Relaxed structures: Pnma SrNbO3(101) on P63/mmc Mg(0001)

2 cells of SrNbO3(101) on 15 of Mg(0001), with [1-1-1] along [7-5-20]; the film is strained by +1.4% and −2.2% in the plane and +0.2% along its normal. The learned potential PET-MAD placed the film on the substrate, for up to three pairs of terminations. DFT then relaxed up to 6 Å on each side of the interface, with the rest of the substrate held and the rest of the film rigid, and the same atoms of each slab alone.

The interface (75 Mg, 24 Nb, 72 O and 24 Sr atoms), relaxed in r2SCAN+rVV10:
195
Lattice="-3.1418 10.8834 0 -10.9962 -2.7208 0 0 0 38.4" pbc="T T F"
Mg -9.425 -1.814 7.67
Mg -10.996 0.907 7.67
Mg -7.854 0.907 7.67
Mg -4.712 0.907 7.67
Mg -1.571 0.907 7.67
Mg -12.567 3.628 7.67
Mg -9.425 3.628 7.67
Mg -6.283 3.628 7.67
Mg -3.142 3.628 7.67
Mg -10.996 6.349 7.67
Mg -7.854 6.349 7.67
Mg -4.713 6.349 7.67
Mg -9.425 9.07 7.67
Mg -6.283 9.07 7.67
Mg -3.142 9.07 7.67
Mg -10.995 -0.908 10.286
Mg -7.853 -0.908 10.286
Mg -4.711 -0.908 10.286
Mg -9.424 1.813 10.286
Mg -6.282 1.813 10.286
Mg -3.14 1.813 10.286
Mg -10.995 4.534 10.286
Mg -7.853 4.534 10.286
Mg -4.711 4.534 10.286
Mg -1.57 4.534 10.286
Mg -12.566 7.255 10.286
Mg -9.424 7.255 10.286
Mg -6.282 7.255 10.286
Mg -3.14 7.255 10.286
Mg -4.711 9.975 10.286
Mg -9.425 -1.814 12.883
Mg -10.996 0.907 12.883
Mg -7.854 0.907 12.883
Mg -4.713 0.907 12.883
Mg -1.571 0.907 12.883
Mg -12.567 3.628 12.883
Mg -9.425 3.628 12.883
Mg -6.283 3.628 12.883
Mg -3.142 3.628 12.883
Mg -10.996 6.349 12.883
Mg -7.854 6.349 12.883
Mg -4.713 6.349 12.883
Mg -9.425 9.07 12.883
Mg -6.283 9.069 12.883
Mg -3.142 9.069 12.883
Mg -3.1 7.243 15.341
Mg -10.967 -0.943 15.413
Mg -9.37 1.786 15.384
Mg -4.665 4.53 15.389
Mg -7.784 4.551 15.403
Mg -12.519 7.24 15.374
Mg -7.803 -0.898 15.48
Mg -6.259 1.794 15.514
Mg -11.024 4.515 15.549
Mg -6.26 7.293 15.463
Mg -4.732 9.97 15.472
Mg -3.152 1.867 15.588
Mg -1.571 4.568 15.579
Mg -9.468 7.233 15.575
Mg -4.72 -0.907 15.747
Mg -9.217 3.503 17.818
Mg -2.989 8.967 17.812
Mg -10.763 0.865 17.876
Mg -4.484 6.324 17.867
Mg -9.264 -1.982 17.961
Mg -1.399 0.95 18.014
Mg -6.021 3.631 18.03
Mg -7.768 6.229 17.966
Mg -7.612 0.787 18.424
Mg -6.17 9.023 18.422
Mg -4.468 0.92 18.488
Mg -2.908 3.643 18.534
Mg -10.947 6.052 18.505
Mg -9.336 8.811 18.475
Mg -12.407 3.463 19.391
O -7.193 0.508 20.523
O -6.552 9.207 20.534
O -2.532 4.221 20.59
O -11.341 5.286 20.632
Nb -8.083 -1.262 20.749
Nb -2.479 0.139 20.703
Nb -11.671 0.589 20.728
O -4.318 1.114 20.682
Nb -6.084 2.233 20.697
O -10.945 2.576 20.659
Nb -4.253 5.362 20.729
O -2.896 6.995 20.672
Nb -7.645 7.552 20.749
O -9.392 8.65 20.669
Nb -9.617 4.14 20.762
Nb -13.196 6.206 20.757
O -7.901 3.172 20.913
O -3.893 9.931 20.909
O -9.896 -0.287 20.986
O -5.899 6.465 20.989
O -8.682 5.862 21.126
O -12.167 7.88 21.131
O -1.591 1.731 21.531
O -5.152 3.78 21.554
Sr -5.285 -0.553 22.481
Sr -8.87 1.414 22.595
Sr -4.92 8.2 22.59
Sr -10.76 -2.029 22.725
Sr -12.385 3.478 22.725
Sr -6.969 4.847 22.729
Sr -10.407 6.901 22.671
O -7.837 -1.123 22.794
O -2.75 -0.261 22.805
O -11.58 1.075 22.81
O -6.299 1.778 22.805
Sr -3.334 2.813 22.808
O -9.791 3.936 22.794
O -3.867 5.689 22.812
O -13.278 5.95 22.794
O -7.645 7.828 22.794
O -12.252 7.92 24.548
O -1.497 1.694 24.563
O -5.225 3.845 24.561
O -8.593 5.807 24.555
O -9.78 -0.191 24.687
Nb -2.592 0.047 24.743
O -4.295 1.151 24.717
Nb -6.103 2.073 24.742
O -11.368 5.225 24.734
O -5.859 6.614 24.686
Nb -8.045 -1.295 24.768
Nb -11.6 0.738 24.758
Nb -9.665 4.146 24.774
Nb -4.145 5.501 24.758
Nb -13.155 6.164 24.772
Nb -7.68 7.564 24.768
O -7.922 3.044 24.854
O -2.431 4.379 24.908
O -9.486 8.485 24.909
O -3.985 9.841 24.853
O -7.012 0.354 25.122
O -10.714 2.487 25.085
O -3.071 7.142 25.09
O -6.768 9.283 25.118
Sr -10.846 -2.026 26.657
Sr -8.881 1.374 26.704
Sr -6.919 4.776 26.657
Sr -4.954 8.176 26.704
O -8.31 -1.458 26.797
Sr -5.285 -0.564 26.812
O -2.569 0.327 26.794
O -11.608 0.459 26.798
O -5.867 2.239 26.791
Sr -3.328 2.828 26.813
Sr -12.354 3.517 26.812
O -9.638 4.409 26.794
O -4.383 5.345 26.797
O -12.936 6.32 26.791
Sr -10.397 6.909 26.813
O -7.681 7.261 26.798
O -7.248 0.481 28.508
O -10.461 2.338 28.517
O -3.321 7.283 28.508
O -6.534 9.14 28.517
O -7.775 3.286 28.597
O -2.319 4.575 28.604
O -9.388 8.656 28.604
O -3.847 10.088 28.597
Nb -8.075 -1.299 28.814
Nb -2.578 0.052 28.811
Nb -11.595 0.735 28.816
Nb -6.107 2.087 28.809
Nb -9.647 4.134 28.811
Nb -4.148 5.503 28.814
Nb -13.176 6.168 28.809
Nb -7.667 7.537 28.816
O -4.431 0.916 28.916
O -11.5 4.997 28.916
O -9.912 -0.416 28.995
O -5.985 6.386 28.995
O -1.736 1.837 29.068
O -4.981 3.709 29.072
O -8.805 5.919 29.068
O -12.05 7.79 29.072
Sr -10.96 -2.234 30.606
Sr -7.033 4.568 30.606
Sr -8.905 1.343 30.651
Sr -3.17 3.096 30.719
Sr -10.239 7.177 30.719
Sr -4.978 8.145 30.651
O -7.693 -1.215 30.79
Sr -5.282 -0.535 30.79
O -2.446 -0.309 30.77
O -11.708 1.117 30.789
O -6.478 2.01 30.769
Sr -12.35 3.547 30.79
O -9.515 3.773 30.77
O -3.766 5.587 30.79
O -7.781 7.919 30.789
O -2.55 8.812 30.769

The strained slab of Pnma SrNbO3(101) alone (24 Nb, 72 O and 24 Sr atoms), relaxed in r2SCAN+rVV10:
120
Lattice="-3.1418 10.8834 0 -10.9962 -2.7208 0 0 0 24" pbc="T T F"
O -7.001 0.378 6.891
O -10.533 2.417 6.894
O -3.074 7.18 6.891
O -6.606 9.22 6.894
Nb -7.959 -1.311 7.136
Nb -2.49 0.017 7.138
Nb -11.517 0.743 7.135
Nb -6.032 2.062 7.139
O -7.779 3.108 7.09
Nb -9.559 4.099 7.138
O -2.288 4.457 7.086
Nb -4.032 5.492 7.136
Nb -13.101 6.143 7.139
Nb -7.59 7.545 7.136
O -9.357 8.538 7.086
O -3.852 9.91 7.09
O -9.751 -0.308 7.158
O -4.25 1.058 7.161
O -1.508 1.742 7.233
O -5.029 3.775 7.237
O -11.319 5.14 7.16
O -8.577 5.823 7.233
O -5.824 6.494 7.159
O -12.098 7.856 7.237
Sr -10.733 -2.006 8.899
Sr -5.221 -0.625 8.936
Sr -8.776 1.382 8.903
Sr -3.259 2.775 8.949
Sr -12.29 3.456 8.936
Sr -6.806 4.795 8.899
Sr -10.328 6.856 8.949
Sr -4.849 8.184 8.904
O -7.822 -1.175 9.06
O -2.549 -0.175 9.059
O -11.468 0.925 9.06
O -6.17 1.91 9.059
O -9.618 3.906 9.058
O -3.894 5.628 9.06
O -13.239 5.991 9.059
O -7.541 7.728 9.06
O -1.347 1.641 10.827
O -5.194 3.862 10.82
O -8.416 5.723 10.827
O -12.263 7.943 10.82
O -9.661 -0.153 10.996
O -4.173 1.189 10.969
O -11.242 5.27 10.969
O -5.733 6.649 10.996
Nb -7.985 -1.331 11.069
Nb -2.497 0.039 11.065
Nb -11.518 0.711 11.069
Nb -6.008 2.066 11.065
Nb -9.566 4.121 11.065
O -2.376 4.303 11.137
Nb -4.057 5.471 11.069
Nb -13.076 6.147 11.065
Nb -7.591 7.513 11.069
O -9.444 8.384 11.137
O -7.866 2.956 11.168
O -3.938 9.758 11.168
O -6.855 0.285 11.314
O -10.685 2.497 11.308
O -2.927 7.087 11.314
O -6.758 9.299 11.308
Sr -10.76 -2.052 12.949
Sr -6.833 4.75 12.949
Sr -8.795 1.348 12.995
Sr -4.868 8.15 12.995
O -8.224 -1.484 13.088
Sr -5.199 -0.59 13.104
O -2.483 0.301 13.085
O -11.522 0.433 13.089
O -5.782 2.213 13.082
Sr -3.242 2.802 13.104
Sr -12.268 3.491 13.104
O -9.552 4.383 13.085
O -4.297 5.319 13.088
O -12.851 6.294 13.082
Sr -10.311 6.883 13.104
O -7.595 7.235 13.089
O -7.163 0.455 14.799
O -10.376 2.312 14.808
O -3.236 7.257 14.799
O -6.448 9.114 14.808
O -7.689 3.26 14.889
O -2.233 4.549 14.895
O -9.302 8.63 14.895
O -3.762 10.062 14.889
Nb -7.989 -1.325 15.106
Nb -2.493 0.026 15.102
Nb -11.509 0.709 15.108
Nb -6.021 2.061 15.101
Nb -9.562 4.108 15.102
Nb -4.062 5.477 15.106
Nb -13.09 6.142 15.101
Nb -7.582 7.511 15.108
O -4.345 0.89 15.207
O -11.414 4.971 15.207
O -9.826 -0.442 15.286
O -5.899 6.36 15.286
O -1.65 1.811 15.359
O -4.896 3.683 15.363
O -8.719 5.893 15.359
O -11.964 7.764 15.363
Sr -10.875 -2.26 16.897
Sr -8.82 1.317 16.942
Sr -6.948 4.542 16.897
Sr -4.893 8.119 16.942
Sr -3.084 3.07 17.011
Sr -10.153 7.151 17.011
O -7.607 -1.241 17.081
Sr -5.196 -0.561 17.082
O -2.361 -0.335 17.062
O -11.622 1.091 17.081
O -6.392 1.984 17.06
Sr -12.265 3.521 17.082
O -9.43 3.747 17.062
O -3.68 5.561 17.081
O -13.461 6.065 17.06
O -7.695 7.893 17.081

The interface (75 Mg, 24 Nb, 72 O and 24 Sr atoms), relaxed in r2SCAN+rVV10:
195
Lattice="-3.1418 10.8834 0 -10.9962 -2.7208 0 0 0 38.4" pbc="T T F"
Mg -9.425 -1.814 7.179
Mg -10.996 0.907 7.179
Mg -7.854 0.907 7.179
Mg -4.712 0.907 7.179
Mg -1.571 0.907 7.179
Mg -12.567 3.628 7.179
Mg -9.425 3.628 7.179
Mg -6.283 3.628 7.179
Mg -3.142 3.628 7.179
Mg -10.996 6.349 7.179
Mg -7.854 6.349 7.179
Mg -4.713 6.349 7.179
Mg -9.425 9.07 7.179
Mg -6.283 9.07 7.179
Mg -3.142 9.07 7.179
Mg -10.995 -0.908 9.796
Mg -7.853 -0.908 9.796
Mg -4.711 -0.908 9.796
Mg -9.424 1.813 9.796
Mg -6.282 1.813 9.796
Mg -3.14 1.813 9.796
Mg -10.995 4.534 9.796
Mg -7.853 4.534 9.796
Mg -4.711 4.534 9.796
Mg -1.57 4.534 9.796
Mg -12.566 7.255 9.796
Mg -9.424 7.255 9.796
Mg -6.282 7.255 9.796
Mg -3.14 7.255 9.796
Mg -4.711 9.975 9.796
Mg -9.425 -1.814 12.393
Mg -10.996 0.907 12.393
Mg -7.854 0.907 12.393
Mg -4.713 0.907 12.393
Mg -1.571 0.907 12.393
Mg -12.567 3.628 12.393
Mg -9.425 3.628 12.393
Mg -6.283 3.628 12.393
Mg -3.142 3.628 12.393
Mg -10.996 6.349 12.393
Mg -7.854 6.349 12.393
Mg -4.713 6.349 12.393
Mg -9.425 9.07 12.393
Mg -6.283 9.069 12.393
Mg -3.142 9.069 12.393
Mg -11.025 -0.895 14.947
Mg -7.833 -0.904 14.909
Mg -4.718 4.525 14.943
Mg -12.553 7.233 14.933
Mg -4.708 -0.912 14.995
Mg -9.432 1.817 14.96
Mg -6.267 1.809 14.956
Mg -3.141 1.807 14.99
Mg -11.002 4.537 15.02
Mg -7.857 4.526 14.969
Mg -1.578 4.555 14.983
Mg -3.127 7.248 14.959
Mg -9.444 7.251 14.976
Mg -6.294 7.273 14.964
Mg -4.721 9.983 15.001
Mg -9.414 -1.813 17.347
Mg -10.966 0.925 17.55
Mg -7.855 0.881 17.463
Mg -3.153 3.618 17.545
Mg -7.843 6.32 17.509
Mg -4.7 6.359 17.452
Mg -3.108 9.083 17.503
Mg -4.708 0.897 17.618
Mg -9.405 3.604 17.585
Mg -6.288 3.595 17.553
Mg -9.431 9.082 17.571
Mg -1.534 0.913 17.663
Mg -12.57 3.622 17.722
Mg -10.995 6.364 17.711
Mg -6.269 9.057 17.688
Sr -9.133 -1.651 20.756
Sr -1.435 3.532 20.848
Sr -5.208 5.147 20.78
Sr -8.496 7.612 20.847
Sr -7.256 1.592 20.976
Sr -3.345 8.376 20.977
Sr -3.33 0.24 21.105
Sr -10.402 4.313 21.098
O -6.756 -0.932 21.21
O -9.695 0.77 21.209
O -0.844 1.103 21.199
O -3.828 2.847 21.21
O -7.896 5.191 21.207
O -2.823 5.873 21.213
O -10.895 6.906 21.197
O -5.771 7.576 21.213
O -5.351 1.007 22.701
O -8.722 2.953 22.706
O -12.422 5.087 22.707
O -4.796 9.755 22.714
O -11.528 2.362 22.819
O -7.603 9.164 22.819
O -5.985 3.804 22.919
O -13.052 7.888 22.907
Nb -6.272 -0.758 23.036
Nb -0.744 0.647 23.034
Nb -9.791 1.273 23.034
Nb -4.269 2.682 23.04
Nb -7.815 4.729 23.037
Nb -2.343 6.043 23.041
Nb -11.339 6.763 23.033
Nb -5.867 8.077 23.04
O -2.6 1.505 23.324
O -9.669 5.584 23.321
O -8.022 0.274 23.363
O -4.097 7.073 23.363
O -10.845 -0.355 23.515
O -3.228 4.319 23.528
O -6.919 6.448 23.523
O -10.298 8.398 23.519
Sr -9.028 -1.464 25.019
Sr -5.101 5.339 25.022
O -5.98 -0.562 25.062
O -0.782 0.312 25.065
O -9.771 1.617 25.063
Sr -7.061 1.945 25.062
O -4.545 2.469 25.068
Sr -1.514 3.376 25.121
O -7.855 4.391 25.068
O -2.052 6.243 25.064
O -11.613 6.554 25.064
Sr -8.589 7.46 25.121
O -5.843 8.421 25.065
Sr -3.133 8.748 25.061
Sr -3.47 -0.009 25.188
Sr -10.54 4.073 25.188
O -10.58 -0.508 26.881
O -3.488 4.467 26.862
O -6.653 6.294 26.881
O -10.557 8.548 26.862
O -7.915 0.461 27.034
O -2.421 1.813 26.992
O -9.49 5.894 26.992
O -3.988 7.263 27.034
Nb -6.246 -0.737 27.084
Nb -0.749 0.611 27.085
Nb -9.786 1.307 27.087
O -11.662 2.134 27.131
Nb -4.296 2.659 27.083
Nb -7.818 4.693 27.085
Nb -2.319 6.065 27.084
Nb -11.365 6.74 27.083
Nb -5.859 8.109 27.087
O -7.734 8.936 27.131
O -6.154 3.508 27.156
O -13.223 7.589 27.156
O -5.068 0.843 27.308
O -9.005 3.116 27.294
O -12.137 4.924 27.308
O -5.078 9.919 27.294
O -6.378 -0.87 29.096
O -0.705 0.775 29.096
O -9.828 1.135 29.099
O -4.173 2.79 29.093
O -7.773 4.856 29.096
O -2.45 5.932 29.096
O -11.242 6.871 29.093
O -5.901 7.937 29.099
Sr -9.018 -1.437 29.179
Sr -3.515 -0.072 29.242
Sr -7.052 1.968 29.191
Sr -1.545 3.34 29.232
Sr -10.584 4.01 29.242
Sr -5.091 5.365 29.179
Sr -8.614 7.422 29.232
Sr -3.125 8.77 29.191
Nb -6.279 -0.753 31.034
O -8.028 0.274 31.043
Nb -0.757 0.632 31.034
O -5.291 0.961 30.979
Nb -9.794 1.277 31.038
O -2.537 1.625 31.039
O -11.556 2.328 30.996
Nb -4.288 2.672 31.031
O -8.802 2.988 30.991
O -6.059 3.684 30.989
Nb -7.826 4.714 31.034
O -12.36 5.043 30.979
O -9.605 5.706 31.039
Nb -2.352 6.049 31.034
Nb -11.357 6.753 31.031
O -4.101 7.076 31.043
O -13.128 7.766 30.989
Nb -5.867 8.079 31.038
O -7.629 9.13 30.996
O -4.874 9.79 30.991
O -10.784 -0.402 31.231
O -3.312 4.354 31.236
O -6.857 6.4 31.231
O -10.381 8.435 31.236

The strained slab of Pnma SrNbO3(101) alone (24 Nb, 72 O and 24 Sr atoms), relaxed in r2SCAN+rVV10:
120
Lattice="-3.1418 10.8834 0 -10.9962 -2.7208 0 0 0 24" pbc="T T F"
Sr -9.07 -1.541 6.837
Sr -5.143 5.261 6.837
Sr -7.218 1.667 6.945
Sr -3.29 8.47 6.945
O -6.654 -0.869 6.98
O -9.691 0.89 6.978
O -0.818 1.018 6.984
O -3.906 2.807 6.987
Sr -1.473 3.451 6.954
O -7.887 5.1 6.984
O -2.727 5.933 6.98
O -10.974 6.888 6.987
Sr -8.542 7.533 6.954
O -5.763 7.692 6.978
Sr -3.363 0.177 7.073
Sr -10.431 4.258 7.073
O -5.388 1.04 8.595
O -8.673 2.936 8.601
O -12.457 5.121 8.595
O -4.746 9.738 8.601
O -11.484 2.438 8.679
O -7.557 9.24 8.679
O -5.959 3.845 8.784
O -13.028 7.926 8.784
Nb -6.257 -0.741 8.891
Nb -0.738 0.639 8.89
Nb -9.783 1.294 8.891
Nb -4.276 2.682 8.89
Nb -7.807 4.72 8.89
Nb -2.33 6.061 8.891
Nb -11.345 6.763 8.89
Nb -5.855 8.096 8.891
O -8.056 0.213 9.136
O -2.61 1.482 9.104
O -9.679 5.563 9.104
O -4.129 7.015 9.136
O -10.896 -0.311 9.267
O -3.163 4.294 9.276
O -6.969 6.491 9.267
O -10.232 8.375 9.276
Sr -9.024 -1.461 10.886
O -6.004 -0.566 10.907
O -0.775 0.348 10.909
O -9.763 1.59 10.908
Sr -7.059 1.943 10.922
O -4.514 2.494 10.909
O -7.844 4.43 10.909
Sr -5.097 5.341 10.886
O -2.077 6.236 10.907
O -11.583 6.576 10.909
O -5.835 8.392 10.908
Sr -3.131 8.745 10.922
Sr -3.47 -0.011 11.046
Sr -1.515 3.377 11.002
Sr -10.539 4.07 11.046
Sr -8.584 7.458 11.002
O -10.576 -0.506 12.73
O -3.484 4.469 12.711
O -6.649 6.296 12.73
O -10.553 8.55 12.711
O -2.417 1.815 12.841
O -9.486 5.896 12.841
Nb -6.242 -0.735 12.934
O -7.911 0.464 12.883
Nb -0.746 0.613 12.934
Nb -9.782 1.309 12.937
Nb -4.292 2.661 12.932
Nb -7.815 4.695 12.934
Nb -2.315 6.067 12.934
Nb -11.361 6.742 12.932
O -3.984 7.266 12.883
Nb -5.855 8.111 12.937
O -11.658 2.136 12.981
O -6.15 3.51 13.005
O -13.219 7.591 13.005
O -7.731 8.938 12.981
O -9.001 3.119 13.143
O -5.074 9.921 13.143
O -5.064 0.845 13.157
O -12.133 4.926 13.157
O -6.374 -0.868 14.946
O -0.701 0.777 14.945
O -9.824 1.137 14.949
O -4.169 2.792 14.942
O -7.77 4.859 14.945
O -2.447 5.934 14.946
O -11.238 6.873 14.942
O -5.897 7.939 14.949
Sr -9.014 -1.435 15.029
Sr -7.049 1.97 15.04
Sr -5.087 5.367 15.029
Sr -3.122 8.772 15.04
Sr -3.511 -0.069 15.091
Sr -1.541 3.343 15.081
Sr -10.58 4.012 15.091
Sr -8.61 7.424 15.081
O -5.287 0.963 16.828
O -11.552 2.33 16.845
O -8.798 2.99 16.84
O -6.056 3.686 16.839
O -12.356 5.045 16.828
O -13.124 7.768 16.839
O -7.625 9.132 16.845
O -4.87 9.793 16.84
Nb -6.276 -0.751 16.883
O -8.024 0.276 16.892
Nb -0.753 0.635 16.883
Nb -9.79 1.28 16.887
O -2.533 1.627 16.889
Nb -4.284 2.674 16.88
Nb -7.822 4.716 16.883
O -9.602 5.708 16.889
Nb -2.348 6.051 16.883
Nb -11.353 6.755 16.88
O -4.097 7.078 16.892
Nb -5.863 8.082 16.887
O -10.78 -0.4 17.08
O -3.308 4.356 17.085
O -6.853 6.402 17.08
O -10.377 8.437 17.085

The interface (75 Mg, 24 Nb, 72 O and 24 Sr atoms), relaxed in r2SCAN+rVV10:
195
Lattice="-3.1418 10.8834 0 -10.9962 -2.7208 0 0 0 38.4" pbc="T T F"
Mg -9.425 -1.814 6.791
Mg -10.996 0.907 6.791
Mg -7.854 0.907 6.791
Mg -4.712 0.907 6.791
Mg -1.571 0.907 6.791
Mg -12.567 3.628 6.791
Mg -9.425 3.628 6.791
Mg -6.283 3.628 6.791
Mg -3.142 3.628 6.791
Mg -10.996 6.349 6.791
Mg -7.854 6.349 6.791
Mg -4.713 6.349 6.791
Mg -9.425 9.07 6.791
Mg -6.283 9.07 6.791
Mg -3.142 9.07 6.791
Mg -10.995 -0.908 9.408
Mg -7.853 -0.908 9.408
Mg -4.711 -0.908 9.408
Mg -9.424 1.813 9.408
Mg -6.282 1.813 9.408
Mg -3.14 1.813 9.408
Mg -10.995 4.534 9.408
Mg -7.853 4.534 9.408
Mg -4.711 4.534 9.408
Mg -1.57 4.534 9.408
Mg -12.566 7.255 9.408
Mg -9.424 7.255 9.408
Mg -6.282 7.255 9.408
Mg -3.14 7.255 9.408
Mg -4.711 9.975 9.408
Mg -9.425 -1.814 12.005
Mg -10.996 0.907 12.005
Mg -7.854 0.907 12.005
Mg -4.713 0.907 12.005
Mg -1.571 0.907 12.005
Mg -12.567 3.628 12.005
Mg -9.425 3.628 12.005
Mg -6.283 3.628 12.005
Mg -3.142 3.628 12.005
Mg -10.996 6.349 12.005
Mg -7.854 6.349 12.005
Mg -4.713 6.349 12.005
Mg -9.425 9.07 12.005
Mg -6.283 9.069 12.005
Mg -3.142 9.069 12.005
Mg -10.999 4.527 14.414
Mg -1.553 4.513 14.393
Mg -9.399 7.255 14.379
Mg -4.64 -0.91 14.472
Mg -3.101 1.754 14.478
Mg -7.889 -0.883 14.62
Mg -6.292 1.817 14.599
Mg -4.752 4.553 14.605
Mg -10.98 -0.852 14.734
Mg -3.195 7.249 14.697
Mg -12.597 7.304 14.694
Mg -4.676 9.947 14.655
Mg -9.469 1.851 14.832
Mg -7.917 4.555 14.81
Mg -6.326 7.215 14.775
Mg -12.292 3.464 16.834
Mg -2.921 3.531 16.789
Mg -10.704 6.198 16.796
Mg -9.216 8.922 16.781
Mg -4.537 0.79 17.049
Mg -1.333 0.73 17.296
Mg -7.702 0.849 17.323
Mg -6.167 3.551 17.277
Mg -6.01 8.977 17.356
Mg -2.808 8.87 17.628
Mg -9.335 3.564 17.801
Mg -8.999 -1.899 17.984
Mg -10.989 0.722 18.027
Mg -4.439 6.037 18.002
Mg -7.702 6.441 18.016
O -8.043 -1.859 19.764
O -11.937 0.701 19.794
O -4.002 5.21 19.788
O -8.166 7.294 19.774
Sr -3.484 2.565 19.933
Sr -5.612 -1.118 19.98
Sr -10.616 6.528 20.014
Sr -12.607 3.073 20.066
O -1.79 1.348 21.517
O -5.382 3.422 21.505
O -4.539 0.735 21.568
O -8.848 5.409 21.628
O -12.477 7.5 21.614
Nb -8.359 -1.67 21.655
Nb -11.768 0.319 21.666
O -11.614 4.809 21.662
Nb -4.424 5.15 21.66
Nb -7.851 7.109 21.662
O -10.038 -0.634 21.778
Nb -2.752 -0.323 21.78
O -7.245 -0.012 21.849
Nb -6.346 1.754 21.78
Nb -9.793 3.727 21.805
Nb -13.455 5.842 21.815
O -6.115 6.17 21.779
O -2.621 4.057 21.901
O -9.693 8.133 21.915
O -6.973 8.901 21.85
O -10.88 2.087 21.979
O -8.101 2.696 21.97
O -3.336 6.801 21.984
O -4.2 9.511 21.969
Sr -11.027 -2.356 23.654
O -8.459 -1.806 23.727
Sr -5.545 -1.006 23.729
O -2.846 -0.07 23.723
Sr -9.106 0.965 23.655
O -6.077 1.806 23.722
O -0.867 2.838 23.73
Sr -12.599 3.095 23.746
Sr -7.114 4.452 23.653
O -4.557 4.956 23.728
Sr -10.612 6.532 23.74
O -7.913 6.962 23.73
Sr -5.197 7.775 23.656
Sr -3.537 2.467 23.751
O -9.9 4.019 23.753
O -13.148 5.908 23.754
O -7.444 0.091 25.486
O -10.704 1.975 25.505
O -3.516 6.893 25.486
O -6.777 8.777 25.505
O -2.532 4.211 25.638
O -9.601 8.292 25.638
Nb -8.292 -1.686 25.743
Nb -2.793 -0.325 25.743
Nb -11.826 0.354 25.743
Nb -6.328 1.715 25.743
O -8.016 2.87 25.662
Nb -9.862 3.757 25.743
Nb -4.364 5.116 25.743
Nb -13.397 5.796 25.743
Nb -7.899 7.156 25.743
O -4.088 9.672 25.662
O -10.127 -0.785 25.849
O -4.64 0.558 25.822
O -11.709 4.639 25.822
O -6.2 6.017 25.849
O -1.948 1.452 25.982
O -5.208 3.335 25.997
O -9.017 5.533 25.982
O -12.277 7.416 25.997
O -2.79 -0.574 27.729
Sr -9.124 0.964 27.716
O -6.551 1.576 27.726
O -9.859 3.507 27.729
Sr -5.197 7.766 27.716
O -2.624 8.378 27.726
Sr -11.037 -2.348 27.76
O -8.077 -1.565 27.759
Sr -5.56 -1.033 27.825
O -11.838 0.591 27.76
Sr -3.53 2.483 27.824
Sr -12.629 3.049 27.825
Sr -7.11 4.454 27.76
O -4.15 5.237 27.759
Sr -10.599 6.564 27.824
O -7.91 7.393 27.76
O -10.016 -0.586 29.465
O -4.53 0.756 29.532
O -11.599 4.837 29.532
O -6.089 6.216 29.465
O -1.73 1.297 29.612
O -5.46 3.452 29.606
O -8.799 5.378 29.612
O -12.529 7.533 29.606
Nb -2.845 -0.337 29.674
Nb -6.319 1.67 29.664
Nb -9.914 3.745 29.674
O -2.648 4.021 29.744
Nb -13.388 5.751 29.664
O -9.717 8.102 29.744
O -8.139 2.659 29.763
O -4.212 9.461 29.763
Nb -8.249 -1.714 29.892
Nb -11.886 0.382 29.89
Nb -4.321 5.088 29.892
Nb -7.959 7.184 29.89
O -7.246 0.004 29.987
O -10.893 2.107 29.979
O -3.319 6.806 29.987
O -6.965 8.909 29.979
Sr -11.037 -2.338 31.511
Sr -7.11 4.464 31.511
Sr -9.175 0.886 31.567
Sr -5.247 7.688 31.567
O -8.772 -1.557 31.67
O -11.476 0.01 31.67
O -4.845 5.245 31.67
O -7.549 6.812 31.67
